Relaxed surfaces of NaZr7Te7Si7 (Fmmm)

Miller indices refer to the conventional cell with roughly a = 5.2 Å, b = 36.6 Å, c = 22.2 Å. A slab's termination, or an adsorbate's site, needn't be the most stable one. Unless it was free, the lattice is the bulk crystal's, which may come from another functional.

A (001) slab (4 Na, 28 Si, 28 Te and 28 Zr atoms), relaxed in r2SCAN:
88
Lattice="10.4214 0 0 -2.6054 18.2272 0 0 0 26.6504" pbc="T T F"
Na 5.201 5.183 7.876
Na 7.82 13.043 7.877
Te 7.816 0.002 9.811
Te -0.001 2.608 9.805
Te 5.212 2.61 9.795
Te 2.617 5.209 9.794
Te 7.803 5.207 9.788
Te -0.003 7.811 9.806
Te 5.214 7.8 9.79
Te 2.606 10.418 9.804
Te 7.815 10.425 9.791
Te -0.013 13.018 9.791
Te 5.224 13.02 9.792
Te 2.604 15.62 9.805
Te 7.817 15.617 9.794
Te 0 18.225 9.812
Zr 0 0.009 11.203
Zr 2.601 2.597 11.2
Zr 7.821 2.601 11.206
Zr -0.004 5.209 11.197
Zr 2.602 7.82 11.202
Zr 7.82 7.809 11.208
Zr 0.003 10.411 11.208
Zr 5.207 10.414 11.202
Zr 2.603 13.02 11.197
Zr 0.004 15.625 11.206
Zr 5.206 15.63 11.201
Zr 2.606 18.218 11.202
Zr 5.215 5.207 11.25
Zr 7.818 13.019 11.251
Si 1.303 1.304 13.327
Si 3.908 1.302 13.325
Si 6.513 1.303 13.324
Si 9.119 1.306 13.325
Si 1.299 3.905 13.313
Si 3.908 3.895 13.326
Si 6.518 3.904 13.336
Si 9.119 3.913 13.326
Si 1.299 6.512 13.315
Si 3.909 6.519 13.324
Si 6.518 6.509 13.336
Si 9.118 6.503 13.325
Si 1.304 9.113 13.325
Si 3.909 9.114 13.327
Si 6.512 9.113 13.324
Si 9.118 9.114 13.325
Si -1.299 11.715 13.335
Si 1.303 11.724 13.325
Si 3.904 11.718 13.314
Si 6.512 11.709 13.326
Si -1.299 14.323 13.337
Si 1.302 14.315 13.325
Si 3.904 14.323 13.315
Si 6.514 14.332 13.325
Si -1.303 16.923 13.323
Si 1.302 16.921 13.326
Si 3.908 16.924 13.327
Si 6.514 16.926 13.326
Zr 7.816 0.009 15.448
Zr -0.004 2.602 15.445
Zr 5.215 2.597 15.45
Zr 2.603 5.208 15.399
Zr -0.003 7.816 15.443
Zr 5.214 7.813 15.448
Zr 2.602 10.419 15.442
Zr 7.82 10.407 15.449
Zr 5.207 13.02 15.4
Zr 2.601 15.626 15.445
Zr 7.821 15.63 15.45
Zr 0 18.218 15.448
Zr 7.818 5.208 15.454
Zr 0.004 13.018 15.453
Te 0 0.002 16.839
Te 5.211 -0.002 16.84
Te 7.817 2.607 16.845
Te 7.816 7.809 16.846
Te 0.003 10.416 16.845
Te 0.001 15.619 16.845
Te 2.604 2.611 16.856
Te 0.013 5.21 16.859
Te 5.198 5.207 16.858
Te 2.606 7.802 16.859
Te 5.208 10.427 16.861
Te 2.618 13.02 16.862
Te 7.804 13.018 16.856
Te 5.21 15.617 16.856
Na 2.602 5.184 18.773
Na 5.22 13.044 18.774

A (001) slab (2 Na, 14 Si, 14 Te and 14 Zr atoms), relaxed in r2SCAN with the first 28 atoms held:
44
Lattice="5.2107 0 0 -2.6054 18.2272 0 0 0 24.3539" pbc="T T F"
Si 1.303 1.3 11.029
Si 3.908 1.3 11.029
Si 1.303 3.903 11.029
Si 3.908 3.903 11.029
Si 1.303 6.508 11.029
Si 3.908 6.508 11.029
Si -1.303 9.114 11.029
Si 1.303 9.114 11.029
Si -1.303 11.719 11.029
Si 1.303 11.719 11.029
Si -1.303 14.324 11.029
Si 1.303 14.324 11.029
Si -1.303 16.927 11.029
Si 1.303 16.927 11.029
Zr 2.605 5.207 13.131
Zr 0 7.817 13.148
Zr 2.605 10.41 13.148
Zr 0 13.021 13.131
Zr 2.605 0 13.154
Zr 0 2.596 13.151
Zr 2.605 15.631 13.151
Te 0 0 14.547
Te 2.605 2.615 14.554
Te 0 5.209 14.557
Te 2.605 7.799 14.554
Te 0 10.428 14.554
Te 2.605 13.018 14.557
Te 0 15.612 14.554
Te 2.605 0 7.515
Te 0 2.604 7.516
Te 2.605 5.208 7.521
Te 0 7.811 7.518
Te 2.605 10.416 7.518
Te 0 13.019 7.521
Te 2.605 15.624 7.516
Zr 0 0 8.9
Zr 2.605 2.602 8.9
Zr 0 5.207 8.899
Zr 2.605 7.812 8.901
Zr 0 10.415 8.901
Zr 2.605 13.02 8.899
Zr 0 15.626 8.9
Na 2.605 5.181 16.398
Na 0 13.046 16.398

A (021) slab (4 Na, 28 Si, 28 Te and 28 Zr atoms), relaxed in r2SCAN:
88
Lattice="5.2107 0 0 -2.6054 29.5831 0 0 0 30.6423" pbc="T T F"
Te 2.605 10.864 7.52
Zr 0 11.664 8.51
Te 2.605 24.871 8.472
Si 1.317 14.036 8.9
Si 3.894 14.036 8.9
Te 2.605 17.544 9.129
Zr 0 16.355 9.254
Zr 0 25.681 9.465
Te 0 8.973 9.586
Si -1.313 28.054 9.835
Si 1.313 28.054 9.835
Te 0 1.977 10.054
Zr 2.605 0.793 10.18
Zr 2.605 10.069 10.421
Te 0 22.969 10.54
Si 1.274 12.525 10.83
Si 3.937 12.525 10.83
Zr 2.605 15.007 11.118
Na 0 19.51 11.242
Zr 2.605 24.102 11.375
Te 2.605 7.335 11.613
Si -1.273 26.552 11.774
Si 1.273 26.552 11.774
Te 0 16.267 12.045
Zr 2.605 29.034 12.047
Na 2.605 3.932 12.224
Zr 0 8.441 12.481
Te 2.605 21.372 12.557
Si 1.307 10.898 12.83
Si 3.904 10.898 12.83
Te 2.605 0.706 12.974
Zr 0 13.385 13.165
Zr 0 22.493 13.456
Te 0 5.691 13.615
Si -1.308 24.935 13.785
Si 1.308 24.935 13.785
Te 2.605 14.489 14.018
Zr 0 27.418 14.107
Zr 2.605 6.819 14.537
Te 0 19.771 14.585
Si 1.301 9.276 14.84
Si 3.91 9.276 14.84
Te 2.605 28.517 14.963
Zr 2.605 11.754 15.154
Zr 2.605 20.842 15.488
Te 2.605 4.08 15.68
Si -1.301 23.321 15.802
Si 1.301 23.321 15.802
Te 0 12.825 16.057
Zr 2.605 25.778 16.106
Zr 0 5.179 16.535
Te 2.605 18.107 16.624
Si 1.308 7.662 16.857
Si 3.903 7.662 16.857
Te 0 26.906 17.027
Zr 0 10.104 17.186
Zr 0 19.212 17.477
Te 0 2.308 17.668
Si -1.307 21.699 17.813
Si 1.307 21.699 17.813
Te 2.605 11.225 18.085
Zr 0 24.156 18.161
Na 2.605 28.665 18.418
Zr 2.605 3.562 18.595
Te 0 16.329 18.597
Si 1.273 6.045 18.868
Si 3.938 6.045 18.868
Te 2.605 25.262 19.03
Zr 2.605 8.495 19.268
Na 0 13.086 19.4
Zr 2.605 17.589 19.524
Si -1.274 20.072 19.812
Si 1.274 20.072 19.812
Te 0 9.628 20.102
Zr 2.605 22.527 20.221
Zr 0 2.22 20.463
Te 2.605 1.037 20.588
Si 1.313 4.543 20.807
Si 3.898 4.543 20.807
Te 0 23.623 21.057
Zr 0 6.915 21.177
Zr 0 16.241 21.388
Te 2.605 15.053 21.513
Si -1.317 18.56 21.742
Si 1.317 18.56 21.742
Zr 0 20.933 22.132
Te 2.605 7.725 22.17
Te 2.605 21.733 23.122

A (133) slab (6 Na, 42 Si, 42 Te and 42 Zr atoms), relaxed in r2SCAN with the first 52 atoms held:
132
Lattice="14.0293 0 0 4.3545 19.3484 0 0 0 28.2079" pbc="T T F"
Si 13.786 4.957 11.681
Zr 11.301 6.211 12.023
Si 16.689 18.671 11.971
Te 3.41 3.422 12.071
Zr 2.243 6.145 12.209
Te 10.13 8.932 12.158
Si 15.238 13.043 12.264
Na 5.32 0.527 12.401
Si 13.786 7.411 12.555
Zr 12.747 14.302 12.604
Te 4.862 11.508 12.654
Te 11.585 17.027 12.746
Si 12.335 1.776 12.845
Zr 3.699 14.234 12.797
Na 6.772 8.66 13
Si 15.238 15.493 13.136
Te 1.962 0.256 13.242
Zr 9.849 3.042 13.191
Te 8.682 5.765 13.329
Zr 0.791 2.976 13.378
Si 13.786 9.865 13.429
Si 12.335 4.231 13.719
Te 3.413 8.339 13.824
Zr 11.299 11.13 13.773
Te 10.139 13.837 13.911
Zr 16.274 11.063 13.962
Si 15.238 17.945 14.01
Si 13.786 12.317 14.302
Te 4.862 16.435 14.409
Zr 12.766 19.203 14.362
Te 7.23 2.562 14.485
Zr 17.71 19.143 14.531
Si 12.335 6.685 14.593
Si 10.883 1.05 14.883
Zr 9.863 7.941 14.945
Te 1.959 5.173 14.991
Zr 14.807 7.881 15.114
Te 8.682 10.649 15.068
Si 13.786 14.767 15.175
Si 12.335 9.139 15.467
Zr 11.299 16.021 15.515
Te 3.404 13.247 15.566
Zr 16.274 15.954 15.704
Te 10.13 18.746 15.653
Si 10.883 3.505 15.757
Si 13.786 17.219 16.048
Te 0.507 1.97 16.147
Zr 8.398 4.76 16.099
Te 7.227 7.48 16.234
Zr 13.369 4.693 16.286
Si 12.335 11.591 16.34
Na 6.772 18.424 16.477
Te 14.24 4.798 6.734
Te 7.318 13.267 7.826
Te 13.631 10.28 7.977
Zr 14.195 7.454 8.126
Si 3.897 14.676 8.36
Te 14.573 18.594 8.534
Te 4.579 1.98 8.577
Na 7.242 0.384 8.745
Zr 15.628 15.874 8.689
Zr 6.378 15.612 8.904
Si 1.073 3.451 8.968
Zr 12.706 4.564 9.238
Te 11.577 7.227 9.152
Si 3.977 16.982 9.21
Zr 3.536 4.421 9.449
Te 6.105 9.88 9.443
Na 8.844 11.266 9.63
Si 2.594 11.452 9.573
Zr 14.204 12.537 9.74
Te 13.01 15.237 9.708
Si 15.189 5.716 9.802
Zr 5.095 12.535 9.85
Te 7.642 17.974 9.869
Si 13.72 0.052 9.992
Zr 11.277 1.276 10.347
Te 10.083 3.975 10.298
Si 16.644 13.799 10.258
Zr 2.182 1.265 10.372
Te 4.75 6.682 10.515
Si 15.239 8.156 10.557
Si 13.72 2.471 10.802
Zr 12.78 9.408 10.812
Zr 3.694 9.379 11.014
Te 11.593 12.082 10.973
Si 16.676 16.243 11.172
Si 15.224 10.585 11.419
Zr 14.192 17.481 11.4
Te 6.365 14.634 11.518
Te 8.632 0.839 11.597
Zr 5.181 17.421 11.641
Si 10.94 5.97 16.554
Te 16.007 10.079 16.718
Zr 9.833 12.818 16.693
Si 9.465 0.31 16.855
Zr 14.835 12.773 16.924
Te 8.544 15.634 16.943
Si 12.346 14.028 17.163
Zr 6.945 1.524 17.316
Si 10.974 8.414 17.442
Te 17.484 18.175 17.356
Zr 11.907 1.514 17.482
Na 4.001 7.639 17.503
Si 9.435 2.761 17.758
Zr 8.427 9.603 17.877
Te 6.02 4.2 18.015
Te 14.61 6.939 18.034
Zr 13.393 9.622 17.972
Si 12.402 16.419 18.066
Si 10.935 10.821 18.265
Si 9.596 5.194 18.412
Zr 10.003 17.751 18.36
Zr 14.842 17.686 18.502
Te 7.443 12.196 18.589
Te 16.012 15.007 18.598
Si 12.437 18.885 18.738
Te 4.395 0.747 18.996
Zr 11.942 6.331 19.049
Zr 7.297 6.509 19.047
Te 13.131 3.668 19.182
Si 11.011 13.253 19.169
Si 9.709 7.803 19.416
Zr 8.767 14.432 19.47
Zr 13.394 14.403 19.639
Te 5.983 8.842 19.669
Te 14.295 11.704 19.736
Si 8.337 1.803 19.839
Si 11.077 15.689 19.994
Zr 10.466 3.415 20.165
Te 10.886 0.574 20.324
Si 9.471 5.855 20.689

A (133) slab (10 Na, 70 Si, 70 Te and 70 Zr atoms), relaxed in r2SCAN with the first 52 atoms held:
220
Lattice="14.0293 0 0 4.3545 19.3484 0 0 0 36.3607" pbc="T T F"
Si 10.883 3.505 15.757
Si 13.786 17.219 16.048
Te 0.507 1.97 16.147
Zr 8.398 4.76 16.099
Te 7.227 7.48 16.234
Zr 13.369 4.693 16.286
Si 12.335 11.591 16.34
Na 6.772 18.424 16.477
Si 10.883 5.96 16.632
Te 15.988 10.057 16.73
Zr 9.844 12.851 16.68
Te 8.682 15.576 16.823
Si 9.432 0.324 16.922
Zr 14.826 12.782 16.873
Na 3.869 7.208 17.076
Si 12.335 14.041 17.213
Zr 6.946 1.591 17.267
Te 17.443 18.152 17.319
Te 5.779 4.314 17.406
Zr 11.918 1.524 17.454
Si 10.883 8.413 17.505
Si 9.432 2.779 17.796
Zr 8.396 9.679 17.849
Te 14.54 6.887 17.9
Zr 13.371 9.611 18.038
Te 7.236 12.385 17.988
Si 12.335 16.493 18.086
Si 10.883 10.865 18.379
Zr 9.863 17.751 18.439
Te 15.988 14.984 18.485
Te 4.327 1.111 18.562
Zr 14.807 17.691 18.608
Si 9.432 5.234 18.67
Zr 6.96 6.49 19.022
Si 12.335 18.947 18.96
Te 13.085 3.722 19.068
Te 5.779 9.197 19.144
Zr 11.904 6.43 19.191
Si 10.883 13.315 19.251
Si 9.432 7.688 19.544
Te 14.531 11.796 19.642
Zr 8.396 14.569 19.591
Te 7.227 17.294 19.729
Si 7.98 2.053 19.834
Zr 13.371 14.502 19.78
Si 10.883 15.768 20.124
Te 11.634 0.519 20.224
Zr 5.495 3.308 20.176
Te 4.324 6.029 20.311
Zr 10.466 3.242 20.362
Si 9.432 10.14 20.417
Na 3.869 16.973 20.553
Te 14.277 4.744 6.824
Te 7.326 13.281 7.814
Te 13.716 10.262 7.99
Zr 14.258 7.442 8.186
Si 3.902 14.663 8.376
Te 4.511 2.005 8.454
Te 14.573 18.601 8.537
Na 7.237 0.503 8.746
Zr 15.641 15.88 8.703
Zr 6.382 15.604 8.917
Si 1.077 3.469 9.03
Te 11.61 7.242 9.146
Si 3.978 16.974 9.234
Zr 12.721 4.59 9.322
Te 6.11 9.892 9.37
Zr 3.542 4.411 9.48
Na 8.842 11.331 9.646
Si 2.609 11.471 9.596
Te 13.027 15.235 9.706
Zr 14.23 12.542 9.76
Si 15.206 5.713 9.915
Zr 5.104 12.553 9.857
Te 7.659 17.978 9.851
Si 13.708 0.055 10.01
Zr 2.18 1.266 10.331
Te 10.079 3.977 10.294
Si 16.659 13.814 10.301
Zr 11.279 1.28 10.355
Te 4.755 6.683 10.507
Si 15.283 8.153 10.606
Si 13.717 2.465 10.827
Zr 12.823 9.41 10.81
Zr 3.724 9.398 11.018
Te 11.61 12.073 10.958
Si 16.683 16.249 11.196
Si 15.255 10.592 11.439
Zr 14.205 17.493 11.397
Te 6.357 14.645 11.537
Te 8.622 0.836 11.597
Zr 5.185 17.423 11.644
Si 13.781 4.985 11.821
Zr 11.301 6.209 12.023
Na 7.04 8.307 12.033
Si 16.692 18.689 12.002
Te 3.455 3.342 12.063
Te 10.177 8.935 12.119
Zr 2.306 6.145 12.315
Si 15.231 13.05 12.316
Na 5.098 0.021 12.402
Si 13.809 7.428 12.577
Te 4.905 11.527 12.63
Zr 12.754 14.293 12.587
Te 11.612 17.001 12.721
Si 12.316 1.771 12.879
Zr 3.69 14.242 12.872
Te 1.985 0.283 13.152
Zr 9.842 3.036 13.177
Si 15.219 15.509 13.156
Te 8.675 5.756 13.302
Zr 0.783 2.976 13.397
Si 13.795 9.871 13.442
Si 12.32 4.245 13.739
Te 3.5 8.356 13.796
Zr 11.306 11.123 13.773
Te 10.149 13.83 13.897
Zr 16.3 11.065 13.98
Si 15.226 17.951 14.019
Si 13.786 12.318 14.312
Te 4.898 16.454 14.419
Zr 12.757 19.203 14.369
Te 7.23 2.57 14.49
Zr 17.704 19.145 14.545
Si 12.341 6.694 14.6
Si 10.871 1.057 14.894
Zr 9.861 7.94 14.933
Te 1.996 5.156 15.038
Zr 14.825 7.883 15.113
Te 8.692 10.647 15.061
Si 13.776 14.768 15.185
Si 12.337 9.139 15.472
Zr 11.298 16.019 15.517
Te 3.419 13.245 15.603
Te 10.117 18.744 15.644
Zr 16.271 15.962 15.707
Si 7.991 4.507 20.698
Te 13.089 8.609 20.811
Zr 6.937 11.391 20.768
Te 5.763 14.106 20.868
Zr 11.924 11.335 20.959
Si 10.889 18.218 20.989
Na 15.01 5.789 21.116
Zr 4.032 0.132 21.349
Si 9.443 12.58 21.281
Te 14.551 16.704 21.405
Zr 9.015 0.079 21.531
Te 2.847 2.855 21.475
Si 7.995 6.956 21.561
Si 6.529 1.322 21.869
Zr 5.474 8.226 21.922
Te 11.652 5.432 21.979
Zr 10.472 8.161 22.111
Te 4.279 10.928 22.111
Si 9.451 15.027 22.148
Si 7.983 9.399 22.449
Zr 6.97 16.281 22.47
Te 13.091 13.535 22.564
Si 6.566 3.773 22.703
Zr 11.916 16.241 22.694
Te 5.705 18.989 22.705
Si 9.449 17.489 23.009
Zr 4.058 5.019 23.074
Te 10.2 2.269 23.169
Zr 9.022 4.971 23.272
Te 2.806 7.703 23.305
Si 8.008 11.833 23.316
Si 6.548 6.23 23.562
Zr 5.515 13.099 23.633
Te 11.624 10.348 23.743
Te 4.329 15.815 23.776
Si 5.106 0.586 23.868
Zr 10.496 13.055 23.869
Si 8.02 14.293 24.118
Zr 2.541 1.819 24.228
Te 13.052 18.438 24.31
Zr 7.595 1.801 24.454
Te 1.434 4.523 24.498
Si 6.53 8.649 24.454
Si 5.136 3.046 24.677
Te 10.212 7.167 24.865
Zr 4.019 9.896 24.863
Na 15.238 16.236 24.865
Si 8.018 16.727 24.971
Zr 9.029 9.842 25.074
Te 16.74 12.734 25.077
Si 6.546 11.102 25.307
Te 11.708 15.276 25.527
Zr 5.491 17.925 25.493
Si 5.181 5.485 25.564
Zr 10.443 17.941 25.624
Na 12.276 4.84 25.711
Si 7.989 19.188 25.879
Zr 2.633 6.677 26.085
Zr 7.59 6.697 26.102
Te 14.269 1.253 26.226
Te 8.831 4.028 26.203
Si 6.621 13.489 26.182
Si 5.15 7.897 26.408
Si 3.797 2.256 26.536
Zr 4.226 14.799 26.489
Zr 9.059 14.753 26.609
Te 10.229 12.081 26.749
Te 15.708 9.274 26.827
Si 6.673 15.949 26.86
Zr 6.155 3.393 27.171
Te 7.337 0.73 27.336
Zr 1.522 3.568 27.265
Si 5.225 10.352 27.302
Te 17.065 17.154 27.276
Si 3.944 4.878 27.567
Zr 2.972 11.56 27.596
Zr 7.61 11.479 27.774
Te 14.261 5.912 27.921
Te 8.494 8.772 27.876
Si 6.817 18.338 27.925
Si 5.3 12.778 28.131
Zr 4.668 0.473 28.297
Te 9.324 16.975 28.459
Si 3.73 2.924 28.825

A (113) slab (6 Na, 42 Si, 42 Te and 42 Zr atoms), relaxed in r2SCAN with the first 56 atoms held:
132
Lattice="14.0293 0 0 1.4515 18.3552 0 0 0 29.0268" pbc="T T F"
Te 13.036 1.936 11.797
Zr 6.583 12.409 11.84
Si 4.112 13.714 11.905
Si 4.112 16.299 12.212
Te 7.765 9.742 12.322
Zr 1.621 17.602 12.263
Te 13.036 7.083 12.408
Si 2.66 0.526 12.518
Zr 6.602 17.578 12.467
Si 2.66 3.111 12.825
Zr 14.218 4.416 12.89
Te 7.765 14.889 12.933
Te 13.033 12.267 13.021
Zr 5.132 4.395 13.068
Si 2.66 5.697 13.132
Si 2.66 8.285 13.439
Te 6.314 1.728 13.549
Zr 14.204 9.584 13.494
Te 13.042 17.439 13.641
Zr 5.146 9.561 13.69
Si 2.66 10.873 13.746
Na 9.675 12.189 13.903
Si 2.66 13.459 14.053
Zr 14.202 14.769 14.108
Te 11.582 4.257 14.249
Te 6.313 6.875 14.16
Zr 5.148 14.746 14.307
Si 2.66 16.044 14.36
Si 1.209 0.271 14.667
Zr 12.75 1.569 14.72
Te 6.316 12.058 14.777
Zr 3.696 1.546 14.919
Te 11.585 9.44 14.867
Si 1.209 2.856 14.973
Na 8.223 4.126 15.124
Si 1.209 5.442 15.281
Zr 12.752 6.754 15.336
Te 6.307 17.232 15.385
Zr 3.694 6.731 15.533
Te 11.585 14.587 15.477
Si 1.209 8.03 15.588
Si 1.209 10.618 15.895
Te 4.865 4.048 16.005
Zr 12.766 11.92 15.959
Te 10.133 1.426 16.094
Zr 3.68 11.899 16.137
Si 1.209 13.204 16.202
Si 15.238 15.789 16.509
Te 4.862 9.232 16.619
Zr 12.747 17.092 16.56
Te 10.133 6.573 16.705
Si 13.786 0.016 16.815
Zr 3.699 17.068 16.763
Si 13.786 2.601 17.122
Zr 11.315 3.906 17.187
Te 4.862 14.379 17.23
Te 2.782 2.408 7.439
Te 2.087 7.657 8.041
Zr 4.574 18.137 8.222
Si 5.442 1.034 8.377
Te 8.999 2.528 8.551
Te 1.977 12.8 8.637
Si 5.424 3.762 8.748
Zr 3.036 5.015 8.679
Zr 7.808 4.972 8.916
Si 5.396 6.311 8.941
Te 8.915 7.569 8.988
Te 1.899 17.882 9.205
Si 5.419 8.831 9.263
Zr 3.006 10.118 9.262
Zr 7.785 10.093 9.544
Si 5.425 11.392 9.533
Te 9.08 12.665 9.647
Na 12.471 12.611 9.798
Si 5.436 13.937 9.804
Te 0.413 4.718 9.894
Zr 3.005 15.221 9.896
Zr 7.809 15.194 10.132
Si 5.477 16.489 10.122
Te 8.872 17.776 10.327
Zr 1.643 2.061 10.386
Na 11.073 3.991 10.403
Si 4.107 0.79 10.451
Zr 6.589 2.174 10.586
Te 14.429 9.955 10.563
Si 4.062 3.407 10.743
Si 4.078 5.968 11.02
Zr 1.588 7.267 10.992
Zr 6.554 7.268 11.227
Te 14.424 15.103 11.185
Si 4.064 8.575 11.319
Si 4.092 11.123 11.62
Zr 1.627 12.445 11.625
Te 7.88 4.633 11.728
Te 10.018 11.682 17.299
Zr 2.241 3.87 17.402
Si 13.806 5.192 17.407
Si 13.834 7.74 17.708
Te 3.474 1.212 17.842
Zr 11.344 9.047 17.799
Zr 2.28 9.048 18.034
Si 13.821 10.347 18.007
Si 13.836 12.908 18.284
Zr 11.309 14.141 18.44
Te 3.469 6.36 18.464
Na 6.825 12.324 18.623
Zr 2.226 14.254 18.641
Si 13.791 15.525 18.576
Te 10.478 16.894 18.7
Zr 10.09 1.121 18.895
Si 13.872 18.181 18.905
Zr 0.864 1.094 19.131
Te 3.456 11.597 19.133
Si 12.462 2.378 19.223
Na 5.427 3.704 19.229
Te 8.818 3.65 19.38
Si 12.474 4.923 19.494
Zr 10.113 6.222 19.483
Zr 0.863 6.197 19.765
Si 12.48 7.484 19.764
Te 3.421 16.788 19.822
Te 8.983 8.746 20.038
Si 12.502 10.004 20.086
Zr 10.091 11.343 20.111
Zr 14.862 11.3 20.347
Si 12.474 12.553 20.279
Te 1.892 3.515 20.39
Te 8.899 13.787 20.476
Si 12.456 15.281 20.65
Zr 14.776 16.533 20.805
Te 1.782 8.658 20.985
Te 15.117 13.907 21.587

A (113) slab (10 Na, 70 Si, 70 Te and 70 Zr atoms), relaxed in r2SCAN with the first 56 atoms held:
220
Lattice="14.0293 0 0 1.4515 18.3552 0 0 0 37.6207" pbc="T T F"
Te 10.133 1.426 16.094
Zr 3.68 11.899 16.137
Si 1.209 13.204 16.202
Si 15.238 15.789 16.509
Te 4.862 9.232 16.619
Zr 12.747 17.092 16.56
Te 10.133 6.573 16.705
Si 13.786 0.016 16.815
Zr 3.699 17.068 16.763
Si 13.786 2.601 17.122
Zr 11.315 3.906 17.187
Te 4.862 14.379 17.23
Te 10.13 11.757 17.318
Zr 2.229 3.885 17.365
Si 13.786 5.187 17.429
Si 13.786 7.775 17.736
Te 3.411 1.218 17.846
Zr 11.301 9.074 17.791
Te 10.139 16.929 17.938
Zr 2.243 9.051 17.987
Si 13.786 10.363 18.043
Na 6.772 11.679 18.199
Si 13.786 12.949 18.35
Zr 11.299 14.259 18.405
Te 8.679 3.747 18.546
Te 3.41 6.365 18.457
Zr 2.245 14.236 18.604
Si 13.786 15.534 18.657
Zr 9.847 1.059 19.017
Si 13.786 18.116 18.964
Te 3.413 11.548 19.074
Zr 0.793 1.036 19.216
Te 8.682 8.93 19.164
Si 12.335 2.346 19.27
Na 5.32 3.616 19.421
Si 12.335 4.932 19.577
Zr 9.849 6.244 19.633
Te 3.404 16.722 19.682
Zr 0.791 6.221 19.83
Te 8.682 14.077 19.774
Si 12.335 7.52 19.885
Si 12.335 10.107 20.192
Te 1.962 3.538 20.302
Zr 9.863 11.41 20.256
Te 7.23 0.916 20.391
Zr 14.807 11.389 20.434
Si 12.335 12.694 20.499
Si 12.335 15.279 20.806
Te 1.959 8.722 20.916
Zr 9.844 16.582 20.857
Te 7.23 6.063 21.002
Zr 14.826 16.558 21.06
Si 12.335 17.861 21.112
Si 10.883 2.091 21.419
Zr 8.412 3.396 21.484
Te 1.959 13.869 21.527
Te 2.704 2.418 7.431
Te 2.085 7.662 8.038
Zr 4.564 18.161 8.218
Si 5.502 0.907 8.461
Te 9.056 2.567 8.614
Zr 3.052 5.021 8.679
Te 1.962 12.807 8.655
Si 5.434 3.806 8.75
Zr 7.822 5.001 8.945
Si 5.404 6.32 8.991
Te 8.902 7.605 8.966
Te 1.892 17.884 9.208
Si 5.41 8.839 9.286
Zr 2.992 10.12 9.267
Te 9.016 12.698 9.494
Zr 7.774 10.113 9.562
Si 5.389 11.402 9.553
Na 12.361 12.601 9.848
Si 5.38 13.943 9.831
Te 0.423 4.724 9.889
Zr 2.967 15.233 9.919
Zr 7.762 15.202 10.081
Si 5.427 16.499 10.148
Te 8.852 17.782 10.242
Zr 1.657 2.072 10.373
Si 4.091 0.797 10.462
Zr 6.623 2.207 10.557
Na 11.026 4.014 10.599
Te 14.419 9.952 10.568
Si 4.077 3.423 10.752
Si 4.079 5.98 11.045
Zr 1.59 7.269 10.989
Te 14.391 15.098 11.196
Zr 6.563 7.314 11.262
Si 4.056 8.589 11.336
Si 4.068 11.129 11.633
Zr 1.599 12.443 11.634
Te 13.078 1.898 11.768
Te 7.871 4.678 11.755
Zr 6.543 12.425 11.822
Si 4.068 13.729 11.941
Te 7.903 9.789 12.34
Si 4.078 16.282 12.258
Zr 1.608 17.587 12.263
Te 13.035 7.071 12.399
Zr 6.604 17.577 12.447
Si 2.633 0.526 12.557
Si 2.654 3.11 12.84
Zr 14.218 4.407 12.859
Te 7.878 14.876 12.871
Te 13.001 12.265 13.031
Zr 5.134 4.418 13.101
Si 2.638 5.708 13.144
Te 6.385 1.707 13.461
Si 2.633 8.293 13.455
Zr 14.186 9.58 13.493
Te 13.032 17.449 13.644
Zr 5.138 9.578 13.712
Si 2.631 10.877 13.762
Na 9.598 12.16 14.117
Si 2.639 13.461 14.066
Zr 14.186 14.769 14.119
Te 11.581 4.242 14.233
Te 6.328 6.91 14.178
Zr 5.146 14.738 14.317
Si 2.652 16.046 14.37
Si 1.215 0.273 14.666
Zr 12.757 1.568 14.718
Te 6.335 12.068 14.77
Zr 3.718 1.541 14.903
Te 11.575 9.432 14.87
Si 1.207 2.86 14.976
Na 8.197 4.113 15.217
Si 1.202 5.438 15.278
Zr 12.749 6.744 15.333
Te 6.331 17.219 15.357
Zr 3.689 6.73 15.53
Te 11.574 14.586 15.482
Si 1.2 8.029 15.591
Si 1.204 10.616 15.898
Te 4.883 4.035 16.014
Zr 12.765 11.917 15.968
Te 7.21 11.26 21.607
Zr 13.356 3.378 21.653
Si 10.889 4.679 21.723
Si 10.892 7.266 22.029
Te 0.518 0.709 22.139
Zr 8.403 8.565 22.091
Zr 13.373 8.55 22.288
Si 10.89 9.857 22.343
Te 7.213 16.431 22.264
Na 3.896 11.182 22.404
Si 10.886 12.435 22.645
Zr 8.374 13.754 22.717
Te 0.517 5.863 22.751
Te 5.757 3.227 22.85
Zr 13.364 13.727 22.903
Si 10.877 15.022 22.955
Zr 6.946 0.557 23.304
Si 10.892 17.605 23.25
Te 5.764 8.385 23.443
Te 14.54 11.053 23.388
Zr 11.935 0.526 23.501
Na 2.494 3.135 23.504
Si 9.453 1.834 23.555
Si 9.461 4.418 23.859
Zr 6.954 5.717 23.909
Te 14.541 16.201 23.977
Zr 11.936 5.714 24.128
Si 9.459 7.002 24.166
Te 5.707 13.588 24.16
Si 9.454 9.587 24.477
Zr 6.958 10.877 24.52
Te 13.12 3.03 24.59
Te 4.214 0.419 24.75
Zr 11.904 10.888 24.762
Si 9.438 12.185 24.781
Si 9.459 14.769 25.064
Te 13.086 8.224 25.222
Zr 6.94 16.073 25.173
Te 4.19 5.505 25.28
Zr 11.936 16.063 25.358
Si 9.465 17.368 25.363
Si 8.024 1.566 25.679
Zr 5.549 2.87 25.799
Te 4.221 10.616 25.866
Te 13.043 13.397 25.853
Zr 10.493 2.852 25.987
Si 8.024 4.166 25.988
Si 8.036 6.706 26.285
Te 11.73 0.197 26.424
Zr 5.529 7.981 26.358
Zr 10.502 8.026 26.632
Si 8.013 9.315 26.576
Si 8.015 11.872 26.869
Na 1.066 11.281 27.022
Te 11.703 5.343 27.053
Zr 5.469 13.088 27.064
Zr 10.435 13.223 27.247
Si 8.001 14.498 27.158
Te 4.692 15.868 27.379
Zr 4.33 0.092 27.54
Si 8.117 17.151 27.472
Zr 9.125 0.062 27.702
Te 11.669 10.571 27.731
Si 6.712 1.352 27.79
Na 13.761 2.694 27.773
Te 3.077 2.597 28.127
Si 6.703 3.893 28.067
Zr 4.318 5.182 28.059
Si 6.682 6.456 28.335
Zr 9.1 5.175 28.354
Te 11.652 15.766 28.413
Si 6.688 8.974 28.63
Te 3.191 7.69 28.655
Zr 4.271 10.294 28.676
Zr 9.04 10.274 28.942
Si 6.658 11.489 28.87
Te 10.13 2.488 28.966
Te 3.036 12.728 29.006
Si 6.59 14.388 29.16
Zr 8.98 15.49 29.403
Te 10.007 7.633 29.583
Te 9.388 12.877 30.189
